Relaxed structures from a DFT study of these cases:
- Mo(CO)6 adsorbed on a full inhibitor layer of butanal (bound by butanal → C4H7O* + ½ H2; 4.0 per nm²) on bare W(110)
- the reaction Mo(CO)6 → Mo(CO)5* + CO* at a full inhibitor layer of butanal (bound by butanal → C4H7O* + ½ H2; 4.0 per nm²) on bare W(110)
- the reaction [C4H7O]* + Mo(CO)6 → [C4H7O]Mo(CO)5* + CO at a full inhibitor layer of butanal (bound by butanal → C4H7O* + ½ H2; 4.0 per nm²) on bare W(110)
- Mo(CO)6 adsorbed on a full inhibitor layer of butanal (bound by butanal → C4H7O* + ½ H2; 4.0 per nm²), less one molecule per cell, on bare W(110)
- the reaction Mo(CO)6 → Mo(CO)5* + CO* at a full inhibitor layer of butanal (bound by butanal → C4H7O* + ½ H2; 4.0 per nm²), less one molecule per cell, on bare W(110)

They can include metastable forms and reference structures, such as a clean host or a free molecule. Learned potentials proposed many of the starting structures, and made any amorphous part.

A slab (C30H42MoO12W84), relaxed in r2SCAN+rVV10 with the first 42 atoms held:
169
Lattice="12.9382 0 0 -5.9863 11.47 0 0 0 30" pbc="T T F"
W 3.862 0.273 6
W 11.586 0.819 6
W 6.373 1.365 6
W 1.159 1.912 6
W 8.883 2.458 6
W 3.669 3.004 6
W -1.545 3.55 6
W 6.179 4.096 6
W 0.965 4.643 6
W 8.69 5.189 6
W 3.476 5.735 6
W -1.738 6.281 6
W 5.986 6.827 6
W 0.772 7.374 6
W 8.497 7.92 6
W 3.283 8.466 6
W -1.931 9.012 6
W 5.793 9.558 6
W 0.579 10.104 6
W -4.635 10.651 6
W 3.09 11.197 6
W 0 0 8.235
W 7.724 0.546 8.235
W 2.51 1.092 8.235
W 10.235 1.639 8.235
W 5.021 2.185 8.235
W -0.193 2.731 8.235
W 7.531 3.277 8.235
W 2.317 3.823 8.235
W 10.042 4.37 8.235
W 4.828 4.916 8.235
W -0.386 5.462 8.235
W 7.338 6.008 8.235
W 2.124 6.554 8.235
W -3.09 7.101 8.235
W 4.635 7.647 8.235
W -0.579 8.193 8.235
W 7.145 8.739 8.235
W 1.931 9.285 8.235
W -3.283 9.832 8.235
W 4.441 10.378 8.235
W -0.772 10.924 8.235
W 6.371 1.356 10.411
W -1.546 3.557 10.448
W 8.689 5.181 10.408
W 0.771 7.382 10.449
W -1.932 9.005 10.409
W 3.862 0.263 10.49
W 11.585 0.823 10.47
W 1.167 1.897 10.487
W 8.874 2.465 10.472
W 3.654 3 10.51
W 6.18 4.086 10.488
W 0.964 4.648 10.468
W 3.485 5.72 10.486
W -1.746 6.29 10.472
W 5.971 6.824 10.509
W 8.496 7.91 10.488
W 3.28 8.475 10.472
W 5.799 9.545 10.49
W 0.572 10.112 10.476
W -4.65 10.648 10.51
W 3.09 11.203 10.455
W -0.383 5.457 12.55
W 10.232 1.643 12.55
W 4.998 2.15 12.638
W 7.536 3.263 12.565
W 2.273 3.819 12.648
W 7.317 5.97 12.632
W -3.084 7.085 12.564
W 4.587 7.643 12.647
W 1.934 9.282 12.563
W -3.308 9.799 12.634
W -0.769 10.904 12.569
W 6.909 11.466 12.653
W 7.694 0.543 12.77
W 2.494 1.068 12.836
W -0.204 2.767 12.754
W 10.018 4.366 12.761
W 4.814 4.889 12.834
W 2.114 6.591 12.75
W -0.6 8.187 12.765
W 7.132 8.717 12.825
W 4.434 10.42 12.779
O 1.18 0.403 14.393
C 9.429 0.469 14.427
O 3.491 4.24 14.383
C -1.169 4.258 14.44
O 5.815 8.055 14.365
C 1.146 8.06 14.459
H 9.973 1.45 14.624
C 4.022 1.864 14.638
C 4.449 3.264 14.627
C 6.354 5.684 14.638
C 6.778 7.083 14.615
C -4.267 9.497 14.648
C -3.844 10.898 14.629
O 8.073 0.634 14.701
O 10.412 4.43 14.685
H -0.615 5.225 14.652
O -0.216 8.206 14.697
H 1.688 9.029 14.684
H 2.924 1.88 14.843
C -0.456 3.068 14.938
H 5.26 5.692 14.859
C 1.862 6.866 14.938
H 7.586 9.491 14.9
C 4.174 10.779 14.969
H -1.173 2.34 15.325
H 1.143 6.139 15.324
H -3.441 7.575 15.262
H 5.136 3.555 15.416
H 7.134 3.783 15.37
H 7.465 7.384 15.401
H 3.45 10.058 15.361
H -3.148 11.191 15.407
H -1.171 11.429 15.354
H -2.378 8.931 15.484
H 1.369 4.027 15.573
C 7.148 4.849 15.643
H 8.202 5.136 15.573
H 3.637 7.88 15.612
C -3.423 8.629 15.587
H 6.18 11.388 15.587
C 4.786 1.017 15.657
H 5.835 1.332 15.65
C 0.653 3.29 15.949
H 3.608 6.159 15.942
C 2.988 7.06 15.935
C 5.234 11.071 16.035
H 1.207 2.353 16.063
H 5.773 9.002 16.394
H 10.885 0.45 16.65
O 9.365 2.8 16.878
C 5.465 9.882 16.959
H 3.155 0.84 17.096
C 4.2 1.159 17.061
C 6.652 5.046 17.075
C -3.837 8.729 17.054
H -0.434 4.676 17.225
H 5.629 4.683 17.207
H 8.079 8.38 17.215
O 1.087 10.575 17.241
C 0.114 3.733 17.309
H 6.654 6.107 17.339
C 2.471 7.317 17.349
H 4.225 2.202 17.383
H 1.84 8.207 17.38
H -3.792 9.766 17.397
H 4.542 9.62 17.485
H -0.576 2.987 17.714
H 1.868 6.474 17.697
H -3.171 8.136 17.684
H 6.225 10.104 17.709
H 4.753 0.565 17.791
C 8.959 2.239 17.784
H 7.289 4.526 17.792
H 0.922 3.874 18.032
C 1.51 11.302 18.012
H 3.294 7.455 18.055
Mo 8.232 1.182 19.389
C 6.49 2.261 19.446
C 10.029 0.213 19.625
O 5.548 2.894 19.576
O 5.049 11.199 19.862
C 8.971 2.584 20.689
C 7.49 0.028 20.917
O 9.383 3.375 21.401
O 1.087 10.845 21.755

A slab (C30H42MoO12W84), relaxed in r2SCAN+rVV10 with the first 42 atoms held:
169
Lattice="12.9382 0 0 -5.9863 11.47 0 0 0 30" pbc="T T F"
W 3.862 0.273 6
W 11.586 0.819 6
W 6.373 1.365 6
W 1.159 1.912 6
W 8.883 2.458 6
W 3.669 3.004 6
W -1.545 3.55 6
W 6.179 4.096 6
W 0.965 4.643 6
W 8.69 5.189 6
W 3.476 5.735 6
W -1.738 6.281 6
W 5.986 6.827 6
W 0.772 7.374 6
W 8.497 7.92 6
W 3.283 8.466 6
W -1.931 9.012 6
W 5.793 9.558 6
W 0.579 10.104 6
W -4.635 10.651 6
W 3.09 11.197 6
W 0 0 8.235
W 7.724 0.546 8.235
W 2.51 1.092 8.235
W 10.235 1.639 8.235
W 5.021 2.185 8.235
W -0.193 2.731 8.235
W 7.531 3.277 8.235
W 2.317 3.823 8.235
W 10.042 4.37 8.235
W 4.828 4.916 8.235
W -0.386 5.462 8.235
W 7.338 6.008 8.235
W 2.124 6.554 8.235
W -3.09 7.101 8.235
W 4.635 7.647 8.235
W -0.579 8.193 8.235
W 7.145 8.739 8.235
W 1.931 9.285 8.235
W -3.283 9.832 8.235
W 4.441 10.378 8.235
W -0.772 10.924 8.235
W 6.371 1.357 10.409
W 8.689 5.18 10.409
W 0.77 7.381 10.45
W -1.932 9.004 10.409
W 3.088 11.204 10.45
W 3.862 0.263 10.488
W 11.584 0.825 10.47
W 1.167 1.898 10.487
W 8.874 2.465 10.474
W 3.654 3.001 10.509
W -1.547 3.557 10.45
W 6.18 4.086 10.488
W 0.963 4.649 10.469
W 3.485 5.721 10.487
W -1.747 6.288 10.473
W 5.972 6.824 10.51
W 8.497 7.909 10.488
W 3.281 8.472 10.469
W 5.802 9.544 10.487
W 0.571 10.112 10.473
W -4.649 10.647 10.51
W 10.233 1.634 12.557
W 4.998 2.151 12.636
W 7.534 3.259 12.567
W 2.273 3.821 12.65
W -0.387 5.459 12.556
W 7.315 5.973 12.636
W -3.086 7.083 12.566
W 1.932 9.281 12.555
W -3.306 9.798 12.636
W -0.769 10.906 12.565
W 4.593 7.644 12.651
W 6.909 11.467 12.651
W 7.697 0.538 12.767
W 2.495 1.07 12.833
W -0.205 2.766 12.755
W 10.015 4.362 12.765
W 4.814 4.893 12.831
W 2.11 6.59 12.752
W -0.606 8.186 12.765
W 7.132 8.716 12.832
W 4.431 10.413 12.754
O 1.181 0.414 14.387
C 9.445 0.426 14.445
O 3.498 4.245 14.383
C -1.176 4.254 14.443
C 1.148 8.08 14.445
O 5.822 8.062 14.386
C 4.028 1.868 14.637
C 4.455 3.268 14.625
C 6.355 5.684 14.647
C 6.78 7.084 14.629
C -4.266 9.508 14.647
C -3.846 10.909 14.629
O 8.085 0.568 14.699
H 9.981 1.404 14.659
O 10.404 4.403 14.696
H -0.634 5.23 14.654
O -0.211 8.229 14.695
H 1.69 9.055 14.655
H 2.933 1.879 14.853
C -0.448 3.075 14.942
H 5.265 5.687 14.875
C 1.869 6.896 14.941
H 7.582 9.507 14.876
C 4.191 10.719 14.941
H 7.148 3.77 15.329
H -3.465 7.596 15.319
H -1.181 11.427 15.339
H -1.159 2.352 15.351
H 5.147 3.558 15.409
H 1.156 6.183 15.361
H 7.475 7.379 15.408
H 3.484 9.993 15.352
H -3.153 11.204 15.409
H 12.024 0.207 15.516
H 1.386 4.045 15.526
H 3.741 7.82 15.483
C 4.809 1.017 15.637
H 5.862 1.312 15.597
C 7.162 4.83 15.628
H 8.213 5.122 15.556
C -3.456 8.654 15.625
H -2.405 8.95 15.557
C 0.673 3.322 15.934
C 3.013 7.126 15.911
C 5.316 10.965 15.929
H 3.537 6.174 16.049
H 1.227 2.387 16.068
H 5.858 10.025 16.074
H 3.216 0.921 17.129
C 4.278 1.174 17.06
C 6.684 4.979 17.072
C -3.934 8.792 17.07
H 10.297 0.975 17.163
H 5.641 4.67 17.188
H -0.38 4.758 17.182
H 7.955 8.501 17.179
H 2.097 8.645 17.161
C 10.79 0.005 17.275
C 0.158 3.812 17.287
C 2.549 7.654 17.267
H 4.388 2.205 17.406
H 6.749 6.022 17.393
H -3.85 9.829 17.405
H -0.533 3.088 17.727
H 7.294 4.378 17.748
H 1.799 6.995 17.713
H -3.337 8.172 17.74
H 4.072 10.78 17.695
H 4.819 0.528 17.751
O 7.667 1.551 17.841
H 11.603 0.119 17.997
H 0.98 3.967 17.992
H 3.388 7.739 17.961
O -0.583 9.123 18.002
C 7.402 0.808 18.665
C -0.043 9.767 18.774
O 3.639 9.388 20.077
C 2.646 9.949 20.059
Mo 0.868 10.979 20.171
C 5.101 0.545 20.418
O 4.13 1.123 20.584
C 7.729 0.747 21.553
C 0.273 9.697 21.659
O 8.213 1.442 22.319
O -0.063 8.98 22.48

A slab (C30H42MoO12W84), relaxed in r2SCAN+rVV10 with the first 42 atoms held:
169
Lattice="12.9382 0 0 -5.9863 11.47 0 0 0 30" pbc="T T F"
W 3.862 0.273 6
W 11.586 0.819 6
W 6.373 1.365 6
W 1.159 1.912 6
W 8.883 2.458 6
W 3.669 3.004 6
W -1.545 3.55 6
W 6.179 4.096 6
W 0.965 4.643 6
W 8.69 5.189 6
W 3.476 5.735 6
W -1.738 6.281 6
W 5.986 6.827 6
W 0.772 7.374 6
W 8.497 7.92 6
W 3.283 8.466 6
W -1.931 9.012 6
W 5.793 9.558 6
W 0.579 10.104 6
W -4.635 10.651 6
W 3.09 11.197 6
W 0 0 8.235
W 7.724 0.546 8.235
W 2.51 1.092 8.235
W 10.235 1.639 8.235
W 5.021 2.185 8.235
W -0.193 2.731 8.235
W 7.531 3.277 8.235
W 2.317 3.823 8.235
W 10.042 4.37 8.235
W 4.828 4.916 8.235
W -0.386 5.462 8.235
W 7.338 6.008 8.235
W 2.124 6.554 8.235
W -3.09 7.101 8.235
W 4.635 7.647 8.235
W -0.579 8.193 8.235
W 7.145 8.739 8.235
W 1.931 9.285 8.235
W -3.283 9.832 8.235
W 4.441 10.378 8.235
W -0.772 10.924 8.235
W 6.373 1.371 10.421
W -1.554 3.546 10.425
W 0.766 7.377 10.449
W -1.934 9.012 10.402
W 3.085 11.201 10.446
W 3.865 0.269 10.487
W 11.58 0.821 10.466
W 1.184 1.895 10.47
W 8.867 2.444 10.475
W 3.661 3.01 10.517
W 6.186 4.101 10.513
W 0.961 4.655 10.475
W 8.695 5.178 10.456
W 3.481 5.713 10.483
W -1.736 6.292 10.477
W 5.974 6.817 10.511
W 8.495 7.899 10.5
W 3.276 8.464 10.459
W 5.807 9.545 10.474
W 0.567 10.113 10.471
W -4.647 10.65 10.502
W 1.918 9.262 12.547
W 10.249 1.628 12.594
W 4.992 2.173 12.646
W 7.543 3.195 12.621
W -0.404 5.458 12.586
W -3.051 7.14 12.581
W 4.566 7.644 12.602
W -0.776 10.91 12.555
W 12.917 0.019 12.655
W -0.22 2.763 12.669
W 2.283 3.83 12.67
W 10.032 4.295 12.682
W -3.32 9.796 12.655
W 4.437 10.409 12.705
W 7.71 0.512 12.755
W 2.51 1.064 12.817
W 7.256 5.98 12.764
W 2.101 6.593 12.753
W -0.615 8.183 12.759
W 7.124 8.758 12.803
W 4.813 4.889 12.874
O 9.039 5.995 14.079
O 5.711 8.28 14.311
C 9.457 0.299 14.382
O 1.195 0.471 14.383
O 3.469 4.232 14.42
C 1.112 8.068 14.442
C -0.133 3.543 14.471
H 10.025 1.257 14.599
C 4.456 3.278 14.645
C 6.644 7.29 14.573
C -3.832 10.966 14.635
O 8.101 0.44 14.681
C 4.053 1.865 14.666
H 7.925 3.829 14.75
C 9.734 4.962 14.731
O -0.246 8.226 14.689
H 1.661 9.035 14.666
C -4.264 9.571 14.69
C 9.03 3.731 14.84
C 6.146 5.917 14.758
H 5.034 5.995 14.8
C 1.815 6.876 14.936
H 7.588 9.587 14.911
C 4.253 10.64 14.893
H 2.986 1.843 14.964
H -1.065 11.406 15.172
H 7.363 7.587 15.333
H 3.594 9.847 15.253
H 5.988 1.293 15.387
H 5.14 3.584 15.427
H -2.46 5.3 15.446
H 1.102 6.156 15.353
H 3.671 7.833 15.445
H -3.135 11.267 15.409
C 4.952 0.979 15.537
H -3.544 7.68 15.457
H 11.85 0.388 15.629
O -0.17 3.949 15.6
H -2.404 8.978 15.577
C -3.465 8.739 15.699
C 2.962 7.132 15.894
H 6.057 10.144 15.942
C 5.32 10.952 15.923
H 8.91 1.908 15.965
C 9.406 2.871 16.037
H 3.503 6.196 16.027
H 10.488 2.702 16.051
C 6.668 5.385 16.093
H 7.751 5.502 16.104
H 6.489 4.316 16.209
C 4.635 1.004 17.031
H 3.614 0.682 17.239
H 6.26 7.205 17.213
H 1.955 8.596 17.152
C -3.88 8.961 17.153
C 6.103 6.128 17.303
C 2.52 7.665 17.255
H 7.984 8.81 17.293
C 4.734 11.106 17.326
H 10.001 0.456 17.373
O 1.092 0.561 17.385
H 4.752 2.011 17.436
C 8.974 3.484 17.372
H 7.894 3.601 17.427
C 2.407 4.098 17.4
H 5.039 5.955 17.43
C 0.903 1.69 17.465
O 3.551 4.202 17.455
H -3.651 9.971 17.488
H 5.314 0.341 17.571
H 9.435 4.459 17.555
H 4.209 10.194 17.622
Mo 0.462 3.64 17.775
H 1.881 6.947 17.771
H -3.351 8.262 17.804
H 3.382 7.863 17.896
C -0.29 5.54 18.079
H 5.513 11.298 18.065
H 9.26 2.818 18.181
H 6.607 5.796 18.214
O -0.804 6.546 18.259
C -1.133 2.878 18.773
O 11.11 2.385 19.544
C 1.188 3.544 19.582
O 1.641 3.482 20.64

A slab (C30H42MoO12W84), relaxed in r2SCAN+rVV10 with the first 42 atoms held:
169
Lattice="12.9382 0 0 -5.9863 11.47 0 0 0 30" pbc="T T F"
W 3.862 0.273 6
W 11.586 0.819 6
W 6.373 1.365 6
W 1.159 1.912 6
W 8.883 2.458 6
W 3.669 3.004 6
W -1.545 3.55 6
W 6.179 4.096 6
W 0.965 4.643 6
W 8.69 5.189 6
W 3.476 5.735 6
W -1.738 6.281 6
W 5.986 6.827 6
W 0.772 7.374 6
W 8.497 7.92 6
W 3.283 8.466 6
W -1.931 9.012 6
W 5.793 9.558 6
W 0.579 10.104 6
W -4.635 10.651 6
W 3.09 11.197 6
W 0 0 8.235
W 7.724 0.546 8.235
W 2.51 1.092 8.235
W 10.235 1.639 8.235
W 5.021 2.185 8.235
W -0.193 2.731 8.235
W 7.531 3.277 8.235
W 2.317 3.823 8.235
W 10.042 4.37 8.235
W 4.828 4.916 8.235
W -0.386 5.462 8.235
W 7.338 6.008 8.235
W 2.124 6.554 8.235
W -3.09 7.101 8.235
W 4.635 7.647 8.235
W -0.579 8.193 8.235
W 7.145 8.739 8.235
W 1.931 9.285 8.235
W -3.283 9.832 8.235
W 4.441 10.378 8.235
W -0.772 10.924 8.235
W 6.373 1.371 10.421
W -1.554 3.546 10.426
W 0.766 7.377 10.449
W -1.934 9.012 10.403
W 3.085 11.201 10.446
W 3.865 0.269 10.487
W 11.579 0.822 10.466
W 1.184 1.895 10.47
W 8.868 2.444 10.476
W 3.661 3.01 10.518
W 6.186 4.101 10.513
W 0.961 4.655 10.475
W 8.694 5.177 10.456
W 3.481 5.712 10.483
W -1.736 6.292 10.477
W 5.975 6.817 10.51
W 8.495 7.899 10.5
W 3.277 8.464 10.459
W 5.807 9.545 10.474
W 0.567 10.113 10.471
W -4.647 10.65 10.502
W 1.919 9.262 12.547
W 10.249 1.629 12.595
W 4.992 2.172 12.647
W 7.543 3.194 12.622
W -0.403 5.458 12.587
W -3.052 7.14 12.582
W 4.566 7.643 12.602
W -0.775 10.91 12.555
W 12.917 0.018 12.654
W -0.219 2.763 12.669
W 2.283 3.83 12.671
W 10.033 4.296 12.683
W -3.32 9.795 12.653
W 4.438 10.409 12.704
W 7.711 0.512 12.756
W 2.511 1.064 12.817
W 7.254 5.981 12.764
W 2.101 6.593 12.753
W -0.615 8.183 12.759
W 7.124 8.758 12.803
W 4.811 4.89 12.873
O 9.039 5.994 14.078
O 5.711 8.28 14.312
C 9.458 0.299 14.383
O 1.196 0.47 14.382
O 3.47 4.231 14.42
C 1.112 8.069 14.443
C -0.131 3.544 14.471
H 10.026 1.256 14.602
C 4.456 3.275 14.646
C 6.644 7.289 14.574
C -3.832 10.965 14.634
O 8.102 0.439 14.68
C 4.052 1.864 14.667
H 7.923 3.829 14.748
C 9.733 4.961 14.732
O -0.246 8.226 14.689
H 1.661 9.036 14.665
C -4.265 9.57 14.689
C 9.029 3.731 14.84
C 6.145 5.916 14.759
H 5.034 5.995 14.801
C 1.816 6.877 14.937
H 7.587 9.587 14.909
C 4.254 10.639 14.893
H 2.985 1.842 14.965
H -1.066 11.404 15.171
H 7.363 7.586 15.333
H 3.594 9.846 15.252
H 5.987 1.291 15.387
H 5.141 3.582 15.427
H -2.463 5.3 15.449
H 1.104 6.156 15.351
H 3.671 7.835 15.447
H -3.135 11.266 15.409
C 4.951 0.977 15.537
H -3.546 7.68 15.46
H 11.853 0.384 15.629
O -0.168 3.95 15.6
H -2.405 8.978 15.579
C -3.467 8.739 15.7
C 2.963 7.133 15.896
H 6.055 10.14 15.946
C 5.32 10.95 15.924
H 8.907 1.907 15.963
C 9.403 2.87 16.036
H 3.504 6.197 16.028
H 10.485 2.701 16.051
C 6.668 5.384 16.094
H 7.75 5.499 16.105
H 6.487 4.315 16.211
C 4.633 1.001 17.03
H 3.611 0.68 17.238
H 6.264 7.205 17.215
H 1.952 8.593 17.156
C -3.884 8.964 17.152
C 6.105 6.128 17.305
C 2.52 7.664 17.257
H 7.98 8.812 17.291
C 4.732 11.109 17.325
H 10.001 0.462 17.369
O 1.092 0.569 17.386
H 4.752 2.007 17.437
C 8.97 3.481 17.371
H 7.889 3.593 17.427
C 2.409 4.1 17.404
H 5.041 5.958 17.432
C 0.905 1.698 17.47
O 3.554 4.2 17.461
H -3.657 9.975 17.485
H 5.31 0.336 17.571
H 9.427 4.457 17.556
H 4.204 10.2 17.624
Mo 0.463 3.647 17.775
H 1.886 6.944 17.775
H -3.356 8.268 17.806
H 3.383 7.866 17.896
C -0.291 5.55 18.067
H 5.511 11.302 18.065
H 9.258 2.815 18.18
H 6.608 5.794 18.216
O -0.808 6.556 18.234
C -1.133 2.887 18.773
O 11.111 2.393 19.544
C 1.181 3.555 19.586
O 1.628 3.498 20.647

A slab (C24H42O6W84), relaxed in r2SCAN+rVV10 with the first 42 atoms held:
156
Lattice="12.9382 0 0 -5.9863 11.47 0 0 0 25" pbc="T T F"
W 3.862 0.273 6
W 11.586 0.819 6
W 6.373 1.365 6
W 1.159 1.912 6
W 8.883 2.458 6
W 3.669 3.004 6
W -1.545 3.55 6
W 6.179 4.096 6
W 0.965 4.643 6
W 8.69 5.189 6
W 3.476 5.735 6
W -1.738 6.281 6
W 5.986 6.827 6
W 0.772 7.374 6
W 8.497 7.92 6
W 3.283 8.466 6
W -1.931 9.012 6
W 5.793 9.558 6
W 0.579 10.104 6
W -4.635 10.651 6
W 3.09 11.197 6
W 0 0 8.235
W 7.724 0.546 8.235
W 2.51 1.092 8.235
W 10.235 1.639 8.235
W 5.021 2.185 8.235
W -0.193 2.731 8.235
W 7.531 3.277 8.235
W 2.317 3.823 8.235
W 10.042 4.37 8.235
W 4.828 4.916 8.235
W -0.386 5.462 8.235
W 7.338 6.008 8.235
W 2.124 6.554 8.235
W -3.09 7.101 8.235
W 4.635 7.647 8.235
W -0.579 8.193 8.235
W 7.145 8.739 8.235
W 1.931 9.285 8.235
W -3.283 9.832 8.235
W 4.441 10.378 8.235
W -0.772 10.924 8.235
W 6.371 1.358 10.41
W 8.688 5.18 10.409
W 0.771 7.381 10.448
W -1.932 9.005 10.408
W 3.088 11.204 10.45
W 3.861 0.263 10.488
W 11.585 0.827 10.471
W 1.166 1.898 10.491
W 8.875 2.465 10.474
W 3.654 3.001 10.51
W -1.544 3.556 10.453
W 6.179 4.086 10.488
W 0.964 4.646 10.471
W 3.485 5.721 10.487
W -1.747 6.289 10.472
W 5.971 6.824 10.51
W 8.497 7.91 10.487
W 3.281 8.472 10.469
W 5.802 9.544 10.487
W 0.571 10.112 10.473
W -4.65 10.648 10.51
W -0.39 5.465 12.549
W 10.239 1.637 12.557
W 4.995 2.153 12.635
W 7.534 3.259 12.565
W 7.313 5.975 12.634
W -3.086 7.086 12.563
W 1.93 9.28 12.554
W -3.303 9.795 12.634
W -0.768 10.907 12.566
W 2.277 3.82 12.655
W 4.592 7.644 12.651
W 6.907 11.468 12.651
W 7.701 0.541 12.762
W 2.498 1.071 12.829
W -0.198 2.773 12.78
W 10.01 4.365 12.762
W 4.813 4.892 12.835
W 2.115 6.589 12.754
W -0.604 8.189 12.765
W 7.131 8.714 12.835
W 4.432 10.413 12.752
O 1.187 0.405 14.375
C 9.446 0.427 14.442
O 3.504 4.231 14.394
C -1.199 4.289 14.421
C 1.144 8.073 14.443
O 5.816 8.062 14.388
C 4.465 3.255 14.634
H -0.667 5.278 14.617
C 6.353 5.685 14.644
C 6.775 7.086 14.628
C -4.266 9.503 14.644
C -3.839 10.901 14.624
O 8.088 0.579 14.694
H 9.993 1.4 14.656
C 4.04 1.855 14.652
O 10.382 4.438 14.694
O -0.215 8.222 14.696
H 1.683 9.049 14.655
H 2.956 1.848 14.905
H 5.262 5.687 14.874
C 1.876 6.895 14.938
H 7.581 9.509 14.871
C 4.183 10.713 14.936
C -0.447 3.146 14.968
H 7.155 3.773 15.314
H 1.173 6.161 15.336
H -3.471 7.59 15.32
H 3.467 9.989 15.333
H -1.122 11.401 15.26
H -1.154 2.413 15.369
H 5.161 3.55 15.412
H 7.468 7.379 15.41
H -3.149 11.2 15.407
H 5.931 1.285 15.48
H 3.71 7.865 15.532
H 11.979 0.229 15.568
C 4.885 0.985 15.587
H 1.539 3.82 15.582
C 7.162 4.83 15.621
H 8.212 5.13 15.553
C -3.461 8.648 15.624
H -2.41 8.944 15.556
C 2.993 7.143 15.935
C 5.293 10.946 15.944
C 0.601 3.485 16.033
H 3.544 6.207 16.074
H 5.865 10.019 16.051
H 1.203 1.442 16.447
H 0.233 4.334 16.629
C 0.863 2.327 16.986
C 4.478 1.083 17.056
C 6.682 4.965 17.066
C -3.943 8.791 17.067
H 3.455 0.737 17.221
H 10.185 0.844 17.231
H 5.638 4.657 17.176
H 7.951 8.484 17.178
H 1.933 8.581 17.173
C 2.47 7.635 17.284
C 4.749 11.372 17.307
H 4.529 2.119 17.401
H 6.748 6.004 17.398
H -3.877 9.832 17.394
H -0.053 2.053 17.515
H 5.145 0.486 17.681
H 1.616 2.593 17.731
H 7.288 4.357 17.739
H 1.775 6.913 17.721
H -3.339 8.185 17.745
H 4.062 10.62 17.702
H 11.541 0.039 18.033
H 3.286 7.793 17.994

A slab (C30H42MoO12W84), relaxed in r2SCAN+rVV10 with the first 42 atoms held:
169
Lattice="12.9382 0 0 -5.9863 11.47 0 0 0 30" pbc="T T F"
W 3.862 0.273 6
W 11.586 0.819 6
W 6.373 1.365 6
W 1.159 1.912 6
W 8.883 2.458 6
W 3.669 3.004 6
W -1.545 3.55 6
W 6.179 4.096 6
W 0.965 4.643 6
W 8.69 5.189 6
W 3.476 5.735 6
W -1.738 6.281 6
W 5.986 6.827 6
W 0.772 7.374 6
W 8.497 7.92 6
W 3.283 8.466 6
W -1.931 9.012 6
W 5.793 9.558 6
W 0.579 10.104 6
W -4.635 10.651 6
W 3.09 11.197 6
W 0 0 8.235
W 7.724 0.546 8.235
W 2.51 1.092 8.235
W 10.235 1.639 8.235
W 5.021 2.185 8.235
W -0.193 2.731 8.235
W 7.531 3.277 8.235
W 2.317 3.823 8.235
W 10.042 4.37 8.235
W 4.828 4.916 8.235
W -0.386 5.462 8.235
W 7.338 6.008 8.235
W 2.124 6.554 8.235
W -3.09 7.101 8.235
W 4.635 7.647 8.235
W -0.579 8.193 8.235
W 7.145 8.739 8.235
W 1.931 9.285 8.235
W -3.283 9.832 8.235
W 4.441 10.378 8.235
W -0.772 10.924 8.235
W 6.375 1.357 10.402
W 8.695 5.179 10.427
W 0.767 7.378 10.45
W -1.933 9.002 10.409
W 3.087 11.207 10.447
W 3.862 0.259 10.483
W 11.581 0.829 10.468
W 1.163 1.898 10.489
W 8.878 2.469 10.486
W 3.653 3 10.503
W -1.553 3.562 10.464
W 6.187 4.091 10.49
W 0.959 4.65 10.47
W 3.483 5.718 10.478
W -1.747 6.286 10.481
W 5.977 6.825 10.504
W 8.499 7.904 10.491
W 3.278 8.472 10.463
W 5.803 9.545 10.481
W 0.57 10.111 10.47
W -4.649 10.646 10.507
W 1.922 9.283 12.545
W 12.888 0.001 12.642
W 10.239 1.635 12.574
W 5.018 2.144 12.605
W 7.547 3.264 12.581
W 2.279 3.828 12.64
W -0.393 5.45 12.568
W -3.088 7.073 12.58
W 4.58 7.65 12.624
W -3.305 9.79 12.637
W -0.769 10.903 12.564
W -0.212 2.766 12.75
W 7.316 5.977 12.659
W 4.432 10.42 12.74
W 7.701 0.54 12.761
W 2.504 1.057 12.818
W 10.022 4.36 12.833
W 4.812 4.911 12.803
W 2.111 6.591 12.751
W -0.61 8.188 12.767
W 7.139 8.716 12.829
O 5.775 8.125 14.349
O 1.155 0.425 14.36
O 3.559 4.208 14.357
C 1.138 8.086 14.438
C 9.443 0.398 14.462
C -1.063 4.227 14.507
C 4.048 1.811 14.604
C 4.485 3.2 14.596
C 6.212 5.743 14.597
C 6.699 7.125 14.619
C -4.275 9.526 14.638
C -3.862 10.93 14.605
O 8.079 0.544 14.687
H 9.99 1.36 14.708
H -0.562 5.22 14.71
H 5.1 5.831 14.721
O -0.222 8.225 14.693
H 1.67 9.063 14.651
H 2.957 1.811 14.825
O 10.505 4.311 14.835
C 1.873 6.911 14.927
H 7.57 9.53 14.86
C 4.16 10.66 14.921
C -0.294 3.064 14.958
H 1.775 3.538 15.079
H 3.424 9.921 15.244
H -0.97 2.305 15.349
H 1.161 6.176 15.302
H -1.17 11.351 15.259
H 5.193 3.466 15.362
H 6.953 3.853 15.384
H 7.358 7.388 15.445
H -3.181 11.233 15.392
H 5.91 1.216 15.482
H -3.567 7.651 15.499
H -2.415 8.954 15.541
C 4.856 0.939 15.567
H 3.712 7.847 15.554
C 6.829 4.898 15.696
C -3.478 8.734 15.678
H 11.818 0.223 15.815
C 1.005 3.179 15.755
H 7.854 5.25 15.834
C 2.979 7.133 15.941
H 5.92 9.947 15.907
H 1.287 2.154 16.012
C 5.232 10.793 15.986
H 3.511 6.186 16.071
H 0.85 5.082 16.812
H 5.011 4.665 16.873
C 4.416 1.087 17.022
C 1.167 4.06 16.996
C 6.04 5.012 17
C -3.903 9.097 17.099
H 3.358 0.845 17.159
C 8.647 2.809 17.198
H 2.235 4.103 17.234
H 1.936 8.568 17.202
O 7.766 2.079 17.278
Mo 10.173 4.166 17.281
H 5.989 6.053 17.323
C 2.457 7.61 17.295
H 7.999 8.813 17.296
H -3.824 10.175 17.257
H 4.562 2.115 17.362
C 4.619 10.79 17.384
H 9.909 0.152 17.516
C -1.449 5.73 17.476
H 4.057 9.868 17.542
C 11.467 2.62 17.601
H 5.003 0.437 17.673
O -0.875 6.701 17.672
H 1.75 6.898 17.722
H 6.489 4.433 17.806
C 8.914 5.668 17.772
H -3.274 8.605 17.84
H 0.655 3.701 17.884
H 3.274 7.739 18.008
O -0.806 1.802 18.059
H 5.383 10.862 18.159
O 8.291 6.452 18.341
C 10.107 4.004 19.213
O 10.071 3.903 20.361
O 5.015 3.817 21.775
C 4.645 3.833 22.838
